Relaxed surfaces of RbTe (P-62m)

Miller indices refer to the conventional cell with roughly a = 9.9 Å, c = 6.6 Å. A slab's termination, or an adsorbate's site, needn't be the most stable one. Unless it was free, the lattice is the bulk crystal's, which may come from another functional.

A (11-20) slab (18 Rb and 18 Te atoms), relaxed in r2SCAN+D3(BJ) with the first 12 atoms held:
36
Lattice="6.5955 0 0 0 17.1743 0 0 0 29.3317" pbc="T T F"
Rb 0 8.587 12.908
Rb 0 2.739 13.122
Rb 0 14.435 13.122
Te 1.902 0 14.703
Te 4.694 0 14.703
Te 1.404 5.725 14.703
Te 5.191 5.725 14.703
Te 1.404 11.45 14.703
Te 5.191 11.45 14.703
Rb 3.298 8.587 16.219
Rb 3.298 2.981 16.424
Rb 3.298 14.194 16.424
Rb 0 0 8.095
Rb 0 5.837 8.285
Rb 0 11.337 8.285
Te 1.407 2.861 9.718
Te 5.189 2.861 9.718
Te 1.905 8.587 9.703
Te 4.691 8.587 9.703
Te 1.407 14.313 9.718
Te 5.189 14.313 9.718
Rb 3.298 0 11.277
Rb 3.298 5.602 11.475
Rb 3.298 11.572 11.475
Rb 0 0 17.861
Rb 0 5.85 18.07
Rb 0 11.324 18.07
Te 1.397 2.86 19.708
Te 5.198 2.86 19.708
Te 1.896 8.587 19.691
Te 4.7 8.587 19.691
Te 1.397 14.314 19.708
Te 5.198 14.314 19.708
Rb 3.298 0 20.986
Rb 3.298 5.609 21.163
Rb 3.298 11.566 21.163

A (10-12) slab (24 Rb and 24 Te atoms), relaxed in r2SCAN+D3(BJ) with the first 18 atoms held:
48
Lattice="9.9156 0 0 0 18.3972 0 0 0 27.7424" pbc="T T F"
Te 0 8.212 11.59
Te 4.958 17.586 12.047
Rb 3.163 2.365 12.332
Rb 1.516 11.563 12.332
Te 4.958 5.54 12.616
Te 0 14.914 13.074
Rb 8.334 18.205 13.314
Rb 6.679 8.781 13.401
Te 4.958 12.064 13.635
Te 0 3.046 14.107
Rb 1.721 6.329 14.342
Rb 3.376 15.302 14.429
Te 4.958 0.196 14.669
Te 0 9.57 15.126
Rb 6.474 3.547 15.41
Rb 8.12 12.745 15.41
Te 0 15.921 15.695
Te 4.958 6.898 16.152
Te 9.887 1.133 8.014
Rb 1.555 4.247 8.335
Rb 3.245 13.544 8.806
Te 0.065 7.614 8.858
Rb 6.521 1.316 9.229
Te 4.789 16.661 9.326
Rb 8.319 10.716 9.505
Te 4.83 4.628 9.968
Rb 3.395 7.901 10.284
Te 0.03 13.943 10.284
Rb 1.438 17.216 10.337
Te 9.79 2.006 10.675
Te 4.982 11.15 10.969
Rb 8.209 5.139 11.111
Rb 6.668 14.484 11.473
Rb 1.71 0.626 16.27
Rb 3.251 9.971 16.632
Te 0.024 3.96 16.773
Te 4.832 13.104 17.068
Rb 6.396 16.291 17.405
Te 4.988 1.167 17.459
Rb 8.353 7.209 17.458
Te 9.788 10.482 17.774
Rb 3.361 4.394 18.237
Te 9.747 16.846 18.417
Rb 1.563 13.794 18.514
Rb 8.203 1.566 18.936
Te 5.023 7.496 18.884
Rb 6.513 10.863 19.407
Te 4.929 13.977 19.729

A (11-20) slab (36 Rb and 36 Te atoms), relaxed in r2SCAN+D3(BJ) with the first 30 atoms held:
72
Lattice="13.191 0 0 0 17.1743 0 0 0 30.7734" pbc="T T F"
Rb 0 8.587 12.908
Rb 6.596 8.587 12.908
Rb 0 2.739 13.122
Rb 6.596 2.739 13.122
Rb 0 14.435 13.122
Rb 6.596 14.435 13.122
Te 1.902 0 14.703
Te 4.694 0 14.703
Te 8.497 0 14.703
Te 11.289 0 14.703
Te 1.404 5.725 14.703
Te 5.191 5.725 14.703
Te 8 5.725 14.703
Te 11.787 5.725 14.703
Te 1.404 11.45 14.703
Te 5.191 11.45 14.703
Te 8 11.45 14.703
Te 11.787 11.45 14.703
Rb 3.298 8.587 16.219
Rb 9.893 8.587 16.219
Rb 3.298 2.981 16.424
Rb 9.893 2.981 16.424
Rb 3.298 14.194 16.424
Rb 9.893 14.194 16.424
Rb 0 0 17.866
Rb 6.596 0 17.866
Rb 0 5.848 18.079
Rb 6.596 5.848 18.079
Rb 0 11.326 18.079
Rb 6.596 11.326 18.079
Rb 0 0 8.087
Rb 6.596 5.869 8.194
Rb 6.596 11.306 8.194
Rb 0 5.84 8.265
Rb 0 11.334 8.265
Te 1.403 2.867 9.74
Te 11.788 2.867 9.74
Te 1.903 8.587 9.702
Te 4.689 8.587 9.698
Te 8.502 8.587 9.698
Te 11.288 8.587 9.702
Te 1.403 14.307 9.74
Te 11.788 14.307 9.74
Te 5.213 2.966 9.752
Te 7.978 2.966 9.752
Te 5.213 14.208 9.752
Te 7.978 14.208 9.752
Rb 3.451 0 11.16
Rb 9.74 0 11.16
Rb 3.3 5.643 11.477
Rb 9.891 5.643 11.477
Rb 3.3 11.531 11.477
Rb 9.891 11.531 11.477
Te 1.394 2.802 19.67
Te 11.798 2.802 19.67
Te 4.841 8.587 19.725
Te 8.35 8.587 19.725
Te 1.394 14.372 19.67
Te 11.798 14.372 19.67
Te 5.199 2.88 19.764
Te 7.992 2.88 19.764
Te 1.588 8.587 19.754
Te 11.603 8.587 19.754
Te 5.199 14.294 19.764
Te 7.992 14.294 19.764
Rb 3.13 5.645 20.941
Rb 10.061 5.645 20.941
Rb 3.13 11.53 20.941
Rb 10.061 11.53 20.941
Rb 3.315 0 20.975
Rb 9.876 0 20.975
Rb 6.596 8.587 22.605

A (11-20) slab (36 Rb and 36 Te atoms), relaxed in r2SCAN+D3(BJ) with the first 30 atoms held:
72
Lattice="13.191 0 0 0 17.1743 0 0 0 30.7734" pbc="T T F"
Rb 0 8.587 12.908
Rb 6.596 8.587 12.908
Rb 0 2.739 13.122
Rb 6.596 2.739 13.122
Rb 0 14.435 13.122
Rb 6.596 14.435 13.122
Te 1.902 0 14.703
Te 4.694 0 14.703
Te 8.497 0 14.703
Te 11.289 0 14.703
Te 1.404 5.725 14.703
Te 5.191 5.725 14.703
Te 8 5.725 14.703
Te 11.787 5.725 14.703
Te 1.404 11.45 14.703
Te 5.191 11.45 14.703
Te 8 11.45 14.703
Te 11.787 11.45 14.703
Rb 3.298 8.587 16.219
Rb 9.893 8.587 16.219
Rb 3.298 2.981 16.424
Rb 9.893 2.981 16.424
Rb 3.298 14.194 16.424
Rb 9.893 14.194 16.424
Rb 0 0 17.866
Rb 6.596 0 17.866
Rb 0 5.848 18.079
Rb 6.596 5.848 18.079
Rb 0 11.326 18.079
Rb 6.596 11.326 18.079
Rb 0 0 8.092
Rb 6.596 5.861 8.2
Rb 6.596 11.314 8.2
Rb 0 5.83 8.261
Rb 0 11.345 8.261
Te 1.406 2.867 9.749
Te 11.785 2.867 9.749
Te 1.899 8.587 9.707
Te 4.692 8.587 9.713
Te 8.499 8.587 9.713
Te 11.292 8.587 9.707
Te 1.406 14.307 9.749
Te 11.785 14.307 9.749
Te 5.209 2.973 9.775
Te 7.982 2.973 9.775
Te 5.209 14.201 9.775
Te 7.982 14.201 9.775
Rb 3.458 0 11.134
Rb 9.733 0 11.134
Rb 3.299 5.634 11.457
Rb 9.892 5.634 11.457
Rb 3.299 11.541 11.457
Rb 9.892 11.541 11.457
Te 1.397 2.806 19.691
Te 11.794 2.806 19.691
Te 1.397 14.368 19.691
Te 11.794 14.368 19.691
Te 5.195 2.89 19.79
Te 7.996 2.89 19.79
Te 1.657 8.587 19.815
Te 4.767 8.587 19.767
Te 8.424 8.587 19.767
Te 11.534 8.587 19.815
Te 5.195 14.284 19.79
Te 7.996 14.284 19.79
Rb 3.318 0 20.969
Rb 9.873 0 20.969
Rb 3.122 5.59 21.016
Rb 10.069 5.59 21.016
Rb 3.122 11.584 21.016
Rb 10.069 11.584 21.016
Rb 6.596 8.587 22.625

A (10-11) slab (24 Rb and 24 Te atoms), relaxed in r2SCAN+D3(BJ) with the first 18 atoms held:
48
Lattice="11.9088 0 0 3.6528 18.0309 0 0 0 26.3614" pbc="T T F"
Rb 4.969 4.015 11.512
Rb 12.75 13.03 11.512
Te 2.6 1.19 11.673
Te 10.381 10.206 11.673
Rb 8.174 7.303 12.381
Rb 4.046 16.318 12.381
Te 4.43 7.481 12.551
Te 12.211 16.497 12.551
Rb 12.75 7.812 13.181
Rb 8.622 16.828 13.181
Te 10.656 4.879 13.811
Te 6.528 13.895 13.811
Rb 8.345 1.928 13.98
Rb 4.217 10.944 13.98
Te 4.706 2.155 14.689
Te 12.487 11.17 14.689
Rb 1.02 2.206 14.849
Rb 8.8 11.221 14.849
Te 2.927 11.944 8.6
Rb 14.663 15.401 8.612
Te 7.121 3.333 8.653
Rb 4.825 0.508 8.888
Rb 12.424 9.215 8.873
Te 1.142 0.457 9.389
Te 8.903 9.593 9.394
Rb 5.262 9.341 9.504
Rb 9.319 0.819 9.79
Te 10.923 15.84 10.114
Te 2.835 6.751 10.363
Rb 8.202 12.992 10.517
Rb 12.252 3.958 10.574
Te 4.427 12.913 10.757
Te 8.544 3.989 10.973
Te 14.369 17.392 15.318
Te 6.483 8.373 15.626
Rb 4.049 5.529 15.731
Rb 11.85 14.731 15.844
Te 12.222 5.599 16.04
Te 8.027 14.609 16.077
Rb 4.419 14.768 16.692
Rb 8.641 5.431 16.821
Te 6.127 2.765 17.006
Te 13.949 11.822 16.99
Rb 11.73 8.933 17.398
Rb 3.754 0.07 17.487
Te 0.06 0.073 17.714
Te 8.175 8.952 17.781
Rb 5.003 10.208 18.302

A (0001) slab (12 Rb and 12 Te atoms), relaxed in r2SCAN+D3(BJ) with the first 9 atoms held:
24
Lattice="9.9156 0 0 -4.9578 8.5872 0 0 0 28.5935" pbc="T T F"
Rb 3.163 0 12.644
Rb -1.581 2.739 12.644
Rb 3.376 5.848 12.644
Te 4.958 2.862 14.048
Te 0 5.725 14.048
Te 0 0 14.546
Rb 6.474 0 15.942
Rb 1.721 2.981 15.942
Rb -3.237 5.606 15.942
Te 0 0 8.026
Rb 6.597 0 9.522
Rb 1.659 2.874 9.522
Rb -3.299 5.713 9.522
Te 0 0 10.828
Te 4.958 2.862 11.182
Te 0 5.725 11.182
Te 0 0 17.332
Te 4.958 2.862 17.578
Te 0 5.725 17.578
Rb 3.242 0 19.294
Rb -1.621 2.807 19.294
Rb 3.337 5.78 19.294
Te 4.958 2.862 20.38
Te 0 5.725 20.38

A (11-22) slab (24 Rb and 24 Te atoms), relaxed in r2SCAN+D3(BJ) with the first 15 atoms held:
48
Lattice="11.9088 0 0 0 17.1743 0 0 0 27.2127" pbc="T T F"
Rb 8.8 8.587 11.608
Rb 8.622 2.739 11.726
Rb 8.622 14.435 11.726
Rb 0.089 0 13.442
Rb 11.827 5.606 13.555
Rb 11.827 11.568 13.555
Te 8.083 5.725 13.771
Te 2.125 8.587 13.765
Te 8.083 11.45 13.771
Te 8.359 0 14.185
Te 2.4 2.862 14.179
Te 2.4 14.312 14.179
Rb 4.672 0 14.354
Rb 4.494 5.848 14.472
Rb 4.494 11.326 14.472
Rb 8.323 0 8.118
Te 10.699 2.698 8.608
Te 10.699 14.476 8.608
Te 4.801 0 8.661
Rb 1.177 0 8.751
Rb 0.183 5.802 9.067
Rb 0.183 11.372 9.067
Te 0.366 2.829 10.929
Rb 4.145 2.923 10.909
Te 0.366 14.346 10.929
Rb 4.145 14.252 10.909
Te 6.245 0 11.053
Rb 4.474 8.587 11.078
Te 0.798 8.587 11.201
Te 6.634 5.713 11.315
Te 6.634 11.462 11.315
Rb 7.752 3.041 16.394
Rb 7.752 14.133 16.394
Te 3.943 2.867 16.512
Te 3.943 14.307 16.512
Te 9.826 0 16.553
Te 10.283 5.711 16.629
Te 4.177 8.587 16.638
Te 10.283 11.464 16.629
Rb 7.896 8.587 16.997
Rb 0.329 2.686 17.235
Rb 0.329 14.489 17.235
Rb 0.426 8.587 17.452
Rb 3.088 5.614 18.892
Rb 3.088 11.56 18.892
Te 11.324 5.516 19.21
Te 11.324 11.658 19.21
Te 4.919 8.587 19.323

A (11-21) slab (18 Rb and 18 Te atoms), relaxed in r2SCAN+D3(BJ) with the first 15 atoms held:
36
Lattice="11.9088 0 0 -0.4752 11.8993 0 0 0 27.4901" pbc="T T F"
Te 8.558 0.644 11.614
Te 0.302 8.577 11.614
Te 4.706 4.898 11.913
Rb 2.336 2.431 13.298
Rb 9.939 6.391 13.469
Rb 5.989 10.186 13.469
Te 6.253 6.507 13.591
Te 10.656 2.827 13.89
Te 2.4 10.76 13.89
Rb 10.565 10.995 13.964
Rb 6.912 2.892 14.128
Rb 2.613 7.022 14.128
Te 4.43 0.48 15.577
Te 0.302 4.446 15.577
Te 8.359 8.699 15.876
Te 1.078 1.122 7.968
Rb 10.163 10.577 9.27
Rb 6.134 2.451 9.551
Rb 2.204 6.227 9.551
Te 2.595 2.701 9.688
Te 10.659 6.98 9.877
Te 6.55 10.929 9.877
Rb 10.984 3.152 10.258
Rb 7.063 7.351 10.284
Rb 2.711 11.101 10.258
Rb 10.123 2.05 17.439
Rb 1.644 10.197 17.439
Te 6.633 2.681 17.594
Rb 6.079 6.327 17.582
Te 2.415 6.734 17.594
Te 9.876 10.279 17.595
Rb 3.104 3.231 17.944
Rb 10.585 6.656 18.233
Rb 6.228 10.842 18.233
Te 8.11 4.057 19.524
Te 3.73 8.265 19.524

A (21-30) slab (24 Rb and 24 Te atoms), relaxed in r2SCAN+D3(BJ) with the first 24 atoms held:
48
Lattice="6.5955 0 0 0 26.2342 0 0 0 29.9606" pbc="T T F"
Te 1.404 7.495 12.184
Te 5.191 7.495 12.184
Rb 0 25.12 12.231
Rb 3.298 16.137 12.274
Rb 3.298 10.593 13.132
Rb 0 19.336 13.126
Te 1.902 1.874 13.266
Te 4.694 1.874 13.266
Te 1.404 22.486 14.348
Te 5.191 22.486 14.348
Rb 3.298 5.126 14.393
Rb 0 13.634 14.441
Te 1.404 16.865 15.43
Te 5.191 16.865 15.43
Rb 0 8.255 15.476
Rb 3.298 25.506 15.519
Rb 0 2.472 16.372
Rb 3.298 19.962 16.377
Te 1.902 11.243 16.512
Te 4.694 11.243 16.512
Te 1.404 5.622 17.594
Te 5.191 5.622 17.594
Rb 3.298 14.496 17.638
Rb 0 23.003 17.687
Rb 0 21.132 8.028
Te 1.395 24.276 8.981
Te 5.201 24.276 8.981
Rb 0 15.733 9.095
Rb 3.298 0.817 10.012
Rb 0 9.988 10.007
Te 1.901 18.681 9.976
Te 4.694 18.681 9.976
Te 1.409 13.079 11.091
Te 5.186 13.079 11.091
Rb 3.298 21.919 11.157
Rb 0 4.339 11.4
Rb 3.298 8.521 18.464
Te 1.4 0.038 18.704
Te 5.195 0.038 18.704
Rb 0 17.711 18.689
Rb 3.298 3.064 19.444
Rb 0 12.14 19.542
Te 1.896 20.669 19.791
Te 4.7 20.669 19.791
Rb 3.298 23.849 20.685
Te 1.399 15.084 20.792
Te 5.196 15.084 20.792
Rb 3.298 17.991 21.816
